Relaxed point defects in Ca8Ta16O31 (Pm)

Each is one defect in a periodic cell, named by the atoms that it adds and removes. Nearby atoms may have rearranged, and its site needn't be the most stable one. Unless it was free, the lattice is the bulk crystal's, which may come from another functional.

O in place of one Ca atom (Ca15O63Ta32, charge -2), loosely relaxed in r2SCAN:
110
Lattice="10.0639 -5.8118 0.003 10.0639 5.8118 0.003 0.0038 0 11.945" pbc="T T T"
Ca 6.002 0 0.058
Ca 10.971 0 0.059
Ca 16.032 0 0.056
O 15.12 -1.483 1.648
O 15.12 1.483 1.648
O 10.079 -4.313 1.731
O 7.613 -2.908 1.718
O 12.634 -2.897 1.721
O 5.067 -1.48 1.651
O 10.093 -1.483 1.655
O 2.563 0 1.721
O 7.58 0 1.685
O 12.603 0 1.661
O 17.634 0 1.677
O 5.066 1.479 1.652
O 10.093 1.482 1.656
O 7.613 2.908 1.718
O 12.634 2.896 1.721
O 10.079 4.313 1.731
Ta 11.784 -4.374 2.98
Ta 14.283 -2.907 3.04
Ta 6.758 -1.453 3
Ta 11.784 -1.454 2.999
Ta 16.82 -1.454 3
Ta 4.213 0 2.959
Ta 9.253 0 2.962
Ta 14.282 0 2.952
Ta 19.326 0 2.953
Ta 6.758 1.453 3
Ta 11.784 1.454 2.999
Ta 16.82 1.454 3
Ta 14.283 2.907 3.04
Ta 11.784 4.373 2.98
Ta 9.252 -2.905 3.055
Ta 9.252 2.905 3.055
O 7.57 -2.905 4.329
O 12.611 -2.909 4.318
O 15.12 -1.423 4.348
O 2.571 0 4.286
O 7.604 0 4.288
O 12.638 0 4.28
O 17.669 0 4.283
O 15.12 1.424 4.348
O 7.57 2.905 4.329
O 12.611 2.909 4.318
O 10.092 -4.387 4.355
O 5.063 -1.428 4.351
O 10.095 -1.418 4.357
O 5.062 1.429 4.351
O 10.095 1.419 4.357
O 10.092 4.388 4.355
Ca 5.979 -2.911 5.939
Ca 11.025 -2.915 5.934
Ca 5.979 2.911 5.939
Ca 11.025 2.916 5.934
Ca 4.056 0 6.033
Ca 9.097 0 6.038
Ca 14.119 0 6.032
Ca 19.162 0 6.036
O 10.026 -4.341 7.623
O 4.991 -1.483 7.613
O 10.02 -1.484 7.613
O 15.046 -1.472 7.622
O 2.457 0 7.643
O 12.526 0.001 7.626
O 17.548 0.001 7.643
O 4.99 1.483 7.614
O 10.02 1.485 7.613
O 15.046 1.472 7.622
O 10.027 4.342 7.623
O 7.47 -2.901 7.68
O 12.51 -2.893 7.681
O 7.503 0 7.651
O 7.47 2.901 7.681
O 12.509 2.894 7.681
Ta 5.825 0 8.923
Ta 10.866 0 8.924
Ta 15.878 0 8.937
Ta 8.324 -4.358 8.958
Ta 5.826 -2.905 9.014
Ta 10.856 -2.904 9.004
Ta 8.325 -1.456 8.976
Ta 3.288 -1.445 8.962
Ta 13.346 -1.444 8.972
Ta 0.804 0.001 8.976
Ta 3.287 1.445 8.962
Ta 13.346 1.445 8.973
Ta 8.325 1.457 8.976
Ta 5.826 2.906 9.013
Ta 10.856 2.904 9.004
Ta 8.324 4.359 8.958
O 9.995 -4.362 10.241
O 2.482 0 10.206
O 9.995 4.363 10.242
O 7.514 -2.913 10.296
O 12.534 -2.889 10.275
O 4.99 -1.419 10.315
O 10.017 -1.429 10.32
O 15.035 -1.432 10.324
O 7.471 0.001 10.25
O 17.53 0.001 10.25
O 4.99 1.421 10.314
O 10.017 1.431 10.321
O 15.035 1.434 10.324
O 7.514 2.914 10.296
O 12.534 2.891 10.275
Ca 9.193 -3.089 11.924
Ca 14.08 -2.966 11.912
Ca 14.08 2.967 11.912
Ca 9.192 3.091 11.924

O in place of one Ca atom (Ca15O63Ta32, charge -4), loosely relaxed in r2SCAN:
110
Lattice="10.0639 -5.8118 0.003 10.0639 5.8118 0.003 0.0038 0 11.945" pbc="T T T"
Ca 16.126 -0.094 0.019
Ca 6.062 0.092 0.016
O 15.115 -1.483 1.639
O 5.051 1.48 1.637
O 10.081 -4.349 1.68
O 7.604 -2.907 1.696
O 12.624 -2.908 1.697
O 5.065 -1.462 1.654
O 10.081 -1.467 1.681
O 2.52 -0.042 1.697
O 7.575 0.001 1.699
O 12.584 0.039 1.7
O 17.639 -0.004 1.702
O 15.129 1.459 1.656
O 10.1 1.474 1.828
O 7.581 2.905 1.784
O 12.644 2.903 1.775
O 10.099 4.334 1.829
Ta 11.769 -4.367 2.977
Ta 9.245 -2.907 3.029
Ta 14.273 -2.907 3.021
Ta 6.752 -1.454 2.995
Ta 16.816 -1.462 3.012
Ta 11.768 -1.448 2.977
Ta 4.213 0.001 2.955
Ta 9.25 -0.003 2.987
Ta 14.277 -0.004 2.958
Ta 19.313 0 2.99
Ta 6.752 1.46 3.009
Ta 16.816 1.451 2.998
Ta 11.779 1.456 3.08
Ta 9.232 2.904 3.063
Ta 14.284 2.905 3.066
Ta 11.779 4.352 3.079
O 10.086 -4.379 4.348
O 7.569 -2.907 4.313
O 12.601 -2.907 4.292
O 10.086 -1.435 4.347
O 15.103 -1.429 4.343
O 2.573 0.028 4.298
O 7.585 -0.016 4.293
O 12.637 -0.032 4.301
O 17.648 0.014 4.297
O 5.039 1.427 4.34
O 5.061 -1.418 4.351
O 10.072 1.425 4.408
O 15.125 1.416 4.354
O 7.556 2.905 4.351
O 12.633 2.905 4.406
O 10.072 4.384 4.408
Ca 5.969 -2.907 5.92
Ca 11.015 -2.906 5.906
Ca 5.938 2.905 5.924
Ca 4.043 -0.006 6.035
Ca 9.087 0.008 6.041
Ca 14.107 0.006 6.038
Ca 19.151 -0.008 6.044
Ca 10.984 2.905 6.085
O 10.012 -4.306 7.538
O 10.012 -1.503 7.539
O 7.462 -2.904 7.604
O 12.499 -2.905 7.644
O 4.96 -1.487 7.563
O 15.009 -1.476 7.574
O 2.448 -0.02 7.621
O 7.452 -0.005 7.57
O 12.511 0.021 7.622
O 17.515 0.009 7.572
O 4.945 1.476 7.571
O 10.006 1.466 7.634
O 15.024 1.489 7.565
O 7.433 2.906 7.628
O 10.007 4.346 7.635
O 12.36 2.907 7.867
Ta 8.308 -4.345 8.897
Ta 8.308 -1.464 8.898
Ta 13.329 -1.439 8.948
Ta 0.759 0.028 8.891
Ta 5.798 0.001 8.88
Ta 10.824 -0.024 8.894
Ta 15.861 0.001 8.882
Ta 3.265 1.44 8.946
Ta 8.275 1.45 8.923
Ta 8.274 4.364 8.921
Ta 5.835 -2.904 8.961
Ta 10.848 -2.905 8.956
Ta 3.299 -1.443 8.991
Ta 13.362 1.443 8.993
Ta 5.792 2.907 8.965
Ta 10.796 2.909 9.427
O 9.984 -4.343 10.22
O 12.519 -2.905 10.248
O 9.985 -1.466 10.219
O 7.434 -0.023 10.177
O 17.498 0.026 10.179
O 9.798 1.172 10.196
O 7.43 2.907 10.193
O 9.794 4.647 10.193
O 7.516 -2.905 10.256
O 5.052 -1.403 10.293
O 15.029 -1.43 10.297
O 4.965 1.432 10.294
O 15.116 1.405 10.295
O 12.939 2.904 10.323
O 10.926 2.916 11.369
Ca 9.225 -2.904 11.876
Ca 14.069 -2.905 11.876
Ca 11.139 0.835 11.925
Ca 14.338 2.906 11.946
Ca 11.125 4.997 11.927

O in place of one Ca atom (Ca15O63Ta32, charge -3, atomic moments summing to 0.7 μB), loosely relaxed in r2SCAN:
110
Lattice="10.0639 -5.8118 0.003 10.0639 5.8118 0.003 0.0038 0 11.945" pbc="T T T"
Ca 16.097 -0.054 0.022
Ca 6.033 0.053 0.018
Ca 14.165 2.905 0.028
Ca 0.818 -0.301 0.098
Ca 10.881 0.304 0.1
O 10.077 -4.361 1.636
O 5.046 -1.478 1.644
O 10.077 -1.451 1.637
O 15.104 -1.478 1.619
O 5.041 1.477 1.616
O 15.109 1.477 1.646
O 7.595 -2.906 1.686
O 12.618 -2.906 1.68
O 2.506 -0.036 1.674
O 7.57 -0.003 1.679
O 12.57 0.035 1.677
O 17.633 0.003 1.683
O 10.082 1.453 1.816
O 7.573 2.906 1.764
O 12.66 2.905 1.821
O 10.082 4.359 1.815
Ta 4.202 -0.001 2.939
Ta 14.266 0 2.942
Ta 11.767 -4.363 2.972
Ta 9.239 -2.905 3.011
Ta 14.266 -2.906 3.006
Ta 6.741 -1.453 2.982
Ta 16.805 -1.459 2.99
Ta 11.767 -1.449 2.972
Ta 9.233 0 2.99
Ta 19.297 0 2.993
Ta 6.741 1.459 2.987
Ta 16.805 1.454 2.985
Ta 9.226 2.906 3.046
Ta 11.766 1.461 3.072
Ta 14.276 2.906 3.083
Ta 11.766 4.35 3.071
O 10.081 -4.363 4.335
O 7.571 -2.906 4.301
O 12.597 -2.906 4.284
O 5.063 -1.414 4.345
O 10.081 -1.449 4.335
O 15.096 -1.429 4.324
O 2.567 0.033 4.285
O 7.561 -0.015 4.281
O 12.631 -0.034 4.288
O 17.625 0.015 4.283
O 5.032 1.43 4.321
O 15.127 1.414 4.348
O 7.546 2.906 4.323
O 10.058 1.424 4.388
O 12.604 2.906 4.395
O 10.058 4.388 4.387
Ca 5.986 -2.906 5.919
Ca 11.024 -2.906 5.915
Ca 5.95 2.906 5.902
Ca 9.067 -0.055 6.011
Ca 4.06 -0.016 6.005
Ca 14.124 0.017 6.008
Ca 19.13 0.056 6.014
Ca 10.964 2.907 6.185
O 9.935 1.338 7.537
O 9.934 4.475 7.535
O 10.02 -4.294 7.583
O 7.488 -2.906 7.642
O 12.503 -2.907 7.649
O 5.034 -1.468 7.557
O 10.021 -1.518 7.583
O 15.036 -1.476 7.568
O 2.454 -0.007 7.576
O 7.471 -0.03 7.596
O 12.518 0.006 7.579
O 17.535 0.031 7.599
O 4.972 1.476 7.565
O 15.098 1.468 7.56
O 7.467 2.906 7.611
O 12.692 2.906 7.591
Ta 8.327 -4.348 8.933
Ta 3.308 -1.456 8.882
Ta 8.328 -1.463 8.933
Ta 13.349 -1.441 8.929
Ta 0.784 -0.009 8.864
Ta 5.816 -0.001 8.882
Ta 10.848 0.009 8.866
Ta 15.881 0.001 8.885
Ta 3.284 1.439 8.926
Ta 8.308 1.44 8.891
Ta 13.372 1.457 8.885
Ta 8.308 4.373 8.891
Ta 5.846 -2.905 8.97
Ta 10.867 -2.906 8.988
Ta 5.831 2.907 8.951
Ta 10.901 2.907 10.069
O 12.55 -2.906 10.244
O 7.455 -0.007 10.189
O 17.519 0.009 10.193
O 9.843 1.22 10.227
O 7.486 2.906 10.166
O 12.861 2.906 10.206
O 9.843 4.593 10.229
O 10.024 -4.386 10.272
O 7.51 -2.905 10.279
O 5.001 -1.419 10.269
O 10.024 -1.424 10.272
O 15.04 -1.428 10.276
O 4.976 1.429 10.271
O 15.065 1.42 10.272
O 11.022 2.906 11.839
Ca 9.159 -2.905 11.875
Ca 14.109 -2.906 11.874

O in place of one Ta atom (Ca16O63Ta31, charge +1), loosely relaxed in r2SCAN:
110
Lattice="10.0639 -5.8118 0.003 10.0639 5.8118 0.003 0.0038 0 11.945" pbc="T T T"
Ca 0.988 -0.003 0.045
Ca 11.046 -0.02 0.047
Ca 6.018 0.019 0.05
Ca 16.042 -0.022 0.054
O 10.108 -4.323 1.631
O 5.082 -1.469 1.635
O 10.109 -1.476 1.62
O 15.138 -1.485 1.621
O 12.635 0.009 1.637
O 5.079 1.477 1.632
O 10.116 1.483 1.619
O 15.144 1.493 1.627
O 10.112 4.335 1.63
O 7.622 -2.896 1.699
O 12.651 -2.907 1.693
O 2.572 0.009 1.66
O 7.602 0.007 1.658
O 17.658 0.009 1.653
O 7.624 2.911 1.692
O 12.658 2.918 1.692
Ta 4.241 0.009 2.948
Ta 9.276 0.008 2.931
Ta 14.304 0.006 2.926
Ta 19.334 0.007 2.935
Ta 11.804 -4.352 2.978
Ta 9.27 -2.897 3.021
Ta 14.304 -2.899 3.006
Ta 6.773 -1.442 2.982
Ta 11.808 -1.447 2.968
Ta 16.836 -1.447 2.971
Ta 6.775 1.46 2.976
Ta 11.809 1.46 2.968
Ta 16.835 1.461 2.979
Ta 9.275 2.913 3.016
Ta 14.304 2.917 3.023
Ta 11.806 4.368 2.979
O 12.657 0.006 4.247
O 10.108 -4.376 4.326
O 7.594 -2.898 4.302
O 12.634 -2.897 4.293
O 5.072 -1.407 4.33
O 10.116 -1.415 4.321
O 15.142 -1.419 4.314
O 2.585 0.012 4.26
O 7.628 0.011 4.258
O 17.685 0.005 4.257
O 5.078 1.446 4.319
O 10.118 1.435 4.318
O 15.141 1.432 4.323
O 7.603 2.914 4.292
O 12.63 2.91 4.294
O 10.107 4.398 4.324
Ca 5.978 -2.865 5.903
Ca 11.055 -2.89 5.914
Ca 6.017 2.912 5.899
Ca 11.05 2.935 5.903
Ca 9.113 0.012 5.987
Ca 14.138 -0.012 5.997
Ca 19.171 0.026 5.999
Ca 3.996 0.142 6.077
O 10.009 -1.469 7.623
O 15.033 -1.523 7.648
O 2.385 -0.183 7.615
O 7.534 0.002 7.647
O 12.539 0.03 7.619
O 17.579 0.023 7.645
O 5.172 1.491 7.608
O 10.03 1.502 7.579
O 15.063 1.487 7.61
O 10.004 4.326 7.636
O 10.118 -4.332 7.661
O 7.476 -2.905 7.675
O 12.417 -2.75 7.72
O 4.949 -1.383 7.651
O 7.508 2.932 7.69
O 12.51 2.878 7.696
Ta 3.214 -1.476 8.943
Ta 8.325 -1.459 8.946
Ta 0.833 -0.075 8.897
Ta 10.854 0.036 8.884
Ta 15.885 -0.008 8.914
Ta 5.897 0.075 8.9
Ta 13.38 1.449 8.946
Ta 8.371 1.463 8.948
Ta 8.36 -4.347 8.956
Ta 5.819 -2.873 8.988
Ta 10.897 -2.799 9.017
Ta 13.284 -1.413 8.975
Ta 5.892 2.861 8.987
Ta 10.852 2.877 9.002
Ta 8.327 4.386 8.957
O 4.95 -1.339 10.24
O 2.372 -0.125 10.196
O 7.505 0.001 10.207
O 17.539 0.02 10.235
O 7.526 2.924 10.247
O 10.125 -4.368 10.257
O 7.505 -2.903 10.266
O 12.44 -2.592 10.347
O 15.003 -1.495 10.251
O 10.001 -1.384 10.268
O 5.167 1.438 10.274
O 10.035 1.418 10.314
O 15.052 1.431 10.291
O 12.551 2.875 10.254
O 10.009 4.38 10.282
Ca 14.078 -3.034 11.832
Ca 9.108 -2.918 11.904
Ca 9.107 2.909 11.907
Ca 14.158 2.944 11.908

O in place of one Ta atom (Ca16O63Ta31, charge -1, atomic moments summing to 1.4 μB), loosely relaxed in r2SCAN:
110
Lattice="10.0639 -5.8118 0.003 10.0639 5.8118 0.003 0.0038 0 11.945" pbc="T T T"
Ca 0.984 -0.002 0.017
Ca 6.016 0.021 0.019
Ca 11.064 -0.021 0.012
Ca 16.035 -0.025 0.035
O 10.109 -4.323 1.635
O 5.081 -1.467 1.64
O 10.114 -1.472 1.62
O 15.143 -1.48 1.628
O 12.635 0.01 1.64
O 5.08 1.474 1.638
O 10.119 1.481 1.619
O 15.146 1.49 1.63
O 10.113 4.337 1.635
O 7.624 -2.896 1.695
O 12.652 -2.906 1.69
O 2.57 0.009 1.663
O 7.6 0.008 1.658
O 17.656 0.008 1.655
O 7.626 2.911 1.693
O 12.658 2.918 1.694
Ta 9.277 0.008 2.93
Ta 14.307 0.006 2.93
Ta 19.335 0.009 2.937
Ta 11.806 -4.351 2.978
Ta 9.271 -2.896 3.018
Ta 14.305 -2.899 3.003
Ta 6.774 -1.443 2.98
Ta 11.809 -1.447 2.967
Ta 16.837 -1.447 2.975
Ta 4.241 0.009 2.953
Ta 6.775 1.46 2.977
Ta 11.809 1.461 2.969
Ta 16.838 1.462 2.979
Ta 9.276 2.912 3.015
Ta 14.306 2.917 3.021
Ta 11.808 4.369 2.98
O 12.657 0.006 4.247
O 10.109 -4.375 4.322
O 7.594 -2.897 4.3
O 12.632 -2.896 4.29
O 5.078 -1.413 4.324
O 10.117 -1.415 4.317
O 15.142 -1.421 4.313
O 2.586 0.013 4.263
O 7.631 0.01 4.258
O 17.688 0.006 4.26
O 5.08 1.448 4.316
O 10.119 1.436 4.318
O 15.143 1.434 4.322
O 7.602 2.914 4.292
O 12.629 2.909 4.294
O 10.11 4.395 4.323
Ca 5.977 -2.865 5.922
Ca 11.05 -2.889 5.939
Ca 6.015 2.908 5.931
Ca 11.055 2.942 5.93
Ca 9.112 0.014 6.01
Ca 14.135 -0.009 6.018
Ca 19.178 0.021 6.025
Ca 3.993 0.147 6.125
O 10.065 -4.324 7.626
O 10.008 -1.473 7.602
O 15.049 -1.488 7.616
O 4.978 -1.439 7.612
O 2.377 -0.167 7.602
O 7.525 0.002 7.633
O 12.535 0.036 7.602
O 17.575 0.014 7.64
O 5.161 1.496 7.582
O 10.031 1.505 7.582
O 15.06 1.483 7.605
O 10.005 4.329 7.623
O 7.479 -2.905 7.668
O 12.436 -2.755 7.692
O 7.505 2.931 7.683
O 12.516 2.888 7.691
Ta 8.324 -1.448 8.943
Ta 0.849 -0.029 8.906
Ta 10.867 0.024 8.885
Ta 15.884 -0.004 8.916
Ta 5.842 0.056 8.901
Ta 8.349 1.462 8.947
Ta 8.352 -4.351 8.956
Ta 5.825 -2.883 8.989
Ta 10.905 -2.847 9.008
Ta 3.258 -1.431 8.951
Ta 13.303 -1.441 8.962
Ta 13.364 1.451 8.953
Ta 5.851 2.868 8.987
Ta 10.864 2.895 9.005
Ta 8.329 4.376 8.958
O 2.38 -0.109 10.228
O 7.5 -0.001 10.213
O 17.538 0.013 10.24
O 10.064 -4.372 10.292
O 7.507 -2.9 10.27
O 12.444 -2.63 10.335
O 15.027 -1.456 10.282
O 4.987 -1.388 10.284
O 10.005 -1.387 10.279
O 5.161 1.439 10.307
O 10.029 1.418 10.312
O 15.05 1.431 10.3
O 7.522 2.923 10.259
O 12.549 2.886 10.272
O 10.008 4.385 10.299
Ca 14.075 -3.041 11.788
Ca 9.115 -2.905 11.878
Ca 9.107 2.906 11.885
Ca 14.152 2.943 11.886

O in place of one Ta atom (Ca16O63Ta31, charge -3), loosely relaxed in r2SCAN:
110
Lattice="10.0639 -5.8118 0.003 10.0639 5.8118 0.003 0.0038 0 11.945" pbc="T T T"
Ca 16.025 -0.028 0.02
O 10.112 -4.323 1.637
O 5.082 -1.465 1.644
O 10.121 -1.467 1.621
O 15.149 -1.474 1.638
O 12.637 0.011 1.647
O 5.083 1.471 1.642
O 10.125 1.479 1.62
O 15.148 1.489 1.635
O 10.116 4.339 1.638
O 7.627 -2.896 1.693
O 12.656 -2.905 1.689
O 2.57 0.009 1.666
O 7.6 0.009 1.658
O 17.656 0.008 1.658
O 7.629 2.913 1.694
O 12.66 2.919 1.697
Ta 9.281 0.009 2.929
Ta 14.31 0.006 2.935
Ta 19.338 0.009 2.938
Ta 11.809 -4.35 2.978
Ta 9.276 -2.895 3.014
Ta 14.308 -2.899 3.001
Ta 6.776 -1.442 2.978
Ta 11.812 -1.447 2.967
Ta 16.84 -1.446 2.978
Ta 4.245 0.009 2.957
Ta 6.776 1.46 2.977
Ta 11.811 1.462 2.971
Ta 16.841 1.462 2.979
Ta 9.279 2.912 3.014
Ta 14.308 2.918 3.02
Ta 11.81 4.37 2.982
O 12.658 0.005 4.25
O 10.112 -4.374 4.317
O 7.596 -2.895 4.296
O 12.632 -2.895 4.288
O 5.084 -1.418 4.319
O 10.12 -1.416 4.312
O 15.144 -1.423 4.311
O 2.589 0.015 4.264
O 7.635 0.009 4.256
O 17.692 0.008 4.263
O 10.122 1.438 4.318
O 15.146 1.437 4.322
O 5.082 1.451 4.313
O 7.602 2.913 4.292
O 12.63 2.911 4.295
O 10.113 4.394 4.322
Ca 5.974 -2.866 5.939
Ca 11.048 -2.893 5.964
Ca 9.116 0.015 6.028
Ca 14.13 -0.009 6.044
Ca 19.182 0.014 6.05
Ca 6.012 2.907 5.96
Ca 11.058 2.947 5.953
Ca 3.985 0.159 6.177
O 10.025 -4.318 7.597
O 4.991 -1.475 7.586
O 10.004 -1.479 7.571
O 15.067 -1.461 7.593
O 2.363 -0.157 7.592
O 7.522 0.001 7.617
O 12.529 0.037 7.589
O 17.57 0.012 7.636
O 5.148 1.501 7.565
O 10.027 1.506 7.582
O 15.056 1.482 7.602
O 9.998 4.324 7.607
O 7.477 -2.905 7.66
O 12.454 -2.782 7.675
O 7.503 2.933 7.676
O 12.515 2.882 7.685
Ta 8.325 -1.44 8.937
Ta 0.848 0.007 8.908
Ta 5.804 0.042 8.901
Ta 10.875 0.01 8.882
Ta 15.882 0 8.92
Ta 8.331 1.461 8.946
Ta 8.342 -4.349 8.955
Ta 5.826 -2.887 8.989
Ta 10.907 -2.879 8.999
Ta 13.33 -1.479 8.958
Ta 3.281 -1.402 8.955
Ta 13.346 1.446 8.968
Ta 5.814 2.883 8.99
Ta 10.87 2.907 9.007
Ta 8.329 4.37 8.961
O 2.392 -0.076 10.229
O 7.5 -0.003 10.219
O 17.537 0.013 10.248
O 10.024 -4.373 10.316
O 7.506 -2.895 10.275
O 12.435 -2.662 10.337
O 5.006 -1.413 10.31
O 10 -1.383 10.295
O 15.056 -1.427 10.314
O 5.151 1.431 10.327
O 10.023 1.414 10.31
O 15.055 1.434 10.31
O 7.522 2.924 10.273
O 12.537 2.895 10.296
O 10.006 4.39 10.321
Ca 14.066 -3.058 11.737
Ca 9.123 -2.889 11.853
Ca 0.988 0.003 11.931
Ca 6.018 0.018 11.934
Ca 11.098 -0.02 11.915
Ca 9.112 2.901 11.866
Ca 14.143 2.938 11.862

O in place of one Ta atom (Ca16O63Ta31, charge -5), loosely relaxed in r2SCAN:
110
Lattice="10.0639 -5.8118 0.003 10.0639 5.8118 0.003 0.0038 0 11.945" pbc="T T T"
Ca 16.018 -0.029 0.007
O 10.114 -4.323 1.643
O 5.084 -1.469 1.647
O 10.129 -1.469 1.627
O 15.157 -1.472 1.646
O 5.09 1.466 1.648
O 10.134 1.476 1.62
O 15.151 1.486 1.639
O 10.121 4.34 1.64
O 7.631 -2.899 1.692
O 12.662 -2.908 1.693
O 2.573 0.006 1.67
O 7.603 0.007 1.656
O 12.646 0.009 1.653
O 17.657 0.007 1.661
O 7.635 2.914 1.691
O 12.664 2.917 1.698
Ta 9.288 0.008 2.925
Ta 14.315 0.004 2.942
Ta 19.343 0.007 2.94
Ta 11.813 -4.351 2.978
Ta 9.281 -2.895 3.013
Ta 14.313 -2.901 2.999
Ta 6.781 -1.444 2.976
Ta 11.816 -1.449 2.966
Ta 16.845 -1.448 2.98
Ta 4.249 0.007 2.96
Ta 6.783 1.459 2.975
Ta 11.816 1.459 2.97
Ta 16.846 1.461 2.981
Ta 9.285 2.911 3.01
Ta 14.312 2.915 3.02
Ta 11.814 4.368 2.982
O 10.115 -4.377 4.314
O 7.598 -2.896 4.296
O 12.637 -2.897 4.282
O 5.091 -1.424 4.314
O 10.125 -1.416 4.302
O 15.148 -1.426 4.312
O 2.592 0.012 4.263
O 7.641 0.007 4.25
O 12.661 0.004 4.252
O 17.697 0.007 4.266
O 5.089 1.45 4.308
O 10.128 1.439 4.313
O 15.149 1.435 4.324
O 7.608 2.91 4.291
O 12.632 2.909 4.296
O 10.118 4.392 4.319
Ca 5.967 -2.874 5.952
Ca 11.053 -2.897 5.981
Ca 9.121 0.03 6.036
Ca 6.011 2.909 5.974
Ca 11.057 2.951 5.972
Ca 14.115 -0.025 6.076
Ca 19.19 0.013 6.072
Ca 3.98 0.166 6.207
O 9.993 -1.469 7.511
O 2.331 -0.156 7.544
O 5.155 1.509 7.524
O 10.004 -4.306 7.59
O 12.465 -2.779 7.62
O 4.988 -1.5 7.563
O 15.072 -1.464 7.588
O 7.513 0.006 7.59
O 12.512 0.047 7.588
O 17.565 0.011 7.634
O 10.019 1.521 7.571
O 15.051 1.472 7.595
O 9.992 4.326 7.597
O 7.47 -2.911 7.651
O 7.507 2.938 7.666
O 12.508 2.884 7.685
Ta 8.325 -1.434 8.926
Ta 0.859 0.047 8.91
Ta 5.783 0.036 8.894
Ta 10.858 0.002 8.868
Ta 15.872 -0.007 8.925
Ta 8.316 1.462 8.94
Ta 8.335 -4.342 8.957
Ta 5.816 -2.889 8.987
Ta 10.918 -2.865 8.999
Ta 13.338 -1.508 8.98
Ta 3.288 -1.379 8.952
Ta 13.323 1.44 8.986
Ta 5.788 2.875 8.998
Ta 10.866 2.916 9.007
Ta 8.329 4.371 8.965
O 7.505 -0.003 10.226
O 10.001 -4.365 10.327
O 7.499 -2.891 10.277
O 5.003 -1.421 10.319
O 9.972 -1.354 10.329
O 15.078 -1.417 10.343
O 2.396 -0.077 10.272
O 17.535 0.016 10.253
O 10.007 1.417 10.297
O 15.057 1.437 10.326
O 7.523 2.921 10.288
O 12.515 2.902 10.314
O 10.005 4.392 10.335
O 12.399 -2.653 10.429
O 5.163 1.41 10.371
Ca 14.072 -3.062 11.71
Ca 9.132 -2.862 11.832
Ca 9.127 2.88 11.847
Ca 14.132 2.937 11.842
Ca 0.988 0.019 11.918
Ca 6.021 0.007 11.918
Ca 11.153 -0.042 11.854

O in place of one Ta atom (Ca16O63Ta31, charge -2, atomic moments summing to 0.7 μB), loosely relaxed in r2SCAN:
110
Lattice="10.0639 -5.8118 0.003 10.0639 5.8118 0.003 0.0038 0 11.945" pbc="T T T"
Ca 0.982 0.002 0.004
Ca 6.018 0.02 0.009
Ca 16.03 -0.026 0.027
O 10.109 -4.323 1.636
O 5.081 -1.467 1.643
O 10.116 -1.47 1.621
O 15.145 -1.478 1.631
O 12.636 0.01 1.642
O 5.081 1.472 1.641
O 10.122 1.479 1.619
O 15.146 1.49 1.631
O 10.113 4.338 1.636
O 7.624 -2.896 1.695
O 12.654 -2.907 1.69
O 2.569 0.008 1.665
O 7.601 0.007 1.659
O 17.655 0.008 1.656
O 7.627 2.911 1.692
O 12.659 2.918 1.695
Ta 9.279 0.008 2.931
Ta 14.308 0.005 2.932
Ta 19.336 0.008 2.938
Ta 11.806 -4.351 2.977
Ta 9.272 -2.896 3.016
Ta 14.306 -2.899 3.001
Ta 6.774 -1.443 2.98
Ta 11.81 -1.447 2.967
Ta 16.838 -1.448 2.975
Ta 4.242 0.009 2.955
Ta 6.776 1.46 2.977
Ta 11.81 1.46 2.97
Ta 16.838 1.462 2.979
Ta 9.277 2.912 3.014
Ta 14.307 2.917 3.021
Ta 11.808 4.369 2.98
O 12.658 0.005 4.248
O 10.109 -4.375 4.319
O 7.593 -2.897 4.299
O 12.631 -2.896 4.287
O 5.08 -1.416 4.322
O 10.118 -1.416 4.314
O 15.142 -1.422 4.311
O 2.586 0.013 4.263
O 7.632 0.009 4.258
O 17.688 0.006 4.261
O 5.081 1.45 4.313
O 10.12 1.437 4.317
O 15.143 1.434 4.323
O 7.603 2.913 4.291
O 12.628 2.909 4.294
O 10.111 4.394 4.321
Ca 5.972 -2.864 5.931
Ca 11.047 -2.892 5.95
Ca 6.017 2.907 5.942
Ca 11.055 2.944 5.941
Ca 9.115 0.013 6.019
Ca 14.132 -0.013 6.031
Ca 19.179 0.018 6.038
Ca 3.992 0.155 6.144
O 10.036 -4.319 7.61
O 10.007 -1.476 7.587
O 15.062 -1.477 7.604
O 4.984 -1.445 7.605
O 2.38 -0.157 7.599
O 7.527 0.004 7.629
O 12.531 0.032 7.6
O 17.57 0.012 7.636
O 5.173 1.493 7.554
O 10.03 1.506 7.58
O 15.056 1.484 7.602
O 10.004 4.33 7.613
O 7.474 -2.902 7.664
O 12.449 -2.767 7.669
O 7.505 2.93 7.68
O 12.513 2.887 7.69
Ta 8.328 -1.446 8.942
Ta 0.849 0.002 8.909
Ta 10.868 0.018 8.882
Ta 15.882 -0.002 8.917
Ta 5.834 0.055 8.901
Ta 8.345 1.463 8.947
Ta 8.338 -4.348 8.956
Ta 5.822 -2.883 8.989
Ta 10.908 -2.873 9.002
Ta 13.314 -1.474 8.956
Ta 3.258 -1.411 8.954
Ta 13.355 1.447 8.961
Ta 5.832 2.875 8.99
Ta 10.864 2.901 9.006
Ta 8.33 4.373 8.959
O 2.391 -0.099 10.24
O 7.503 0 10.216
O 17.535 0.012 10.244
O 10.035 -4.373 10.306
O 7.501 -2.895 10.275
O 12.446 -2.65 10.342
O 4.995 -1.393 10.294
O 10.005 -1.387 10.289
O 15.042 -1.444 10.295
O 5.176 1.434 10.338
O 10.028 1.417 10.313
O 15.049 1.433 10.307
O 7.523 2.922 10.265
O 12.542 2.89 10.281
O 10.008 4.389 10.31
Ca 14.075 -3.05 11.766
Ca 9.118 -2.895 11.864
Ca 11.081 -0.023 11.936
Ca 9.11 2.905 11.875
Ca 14.147 2.944 11.874
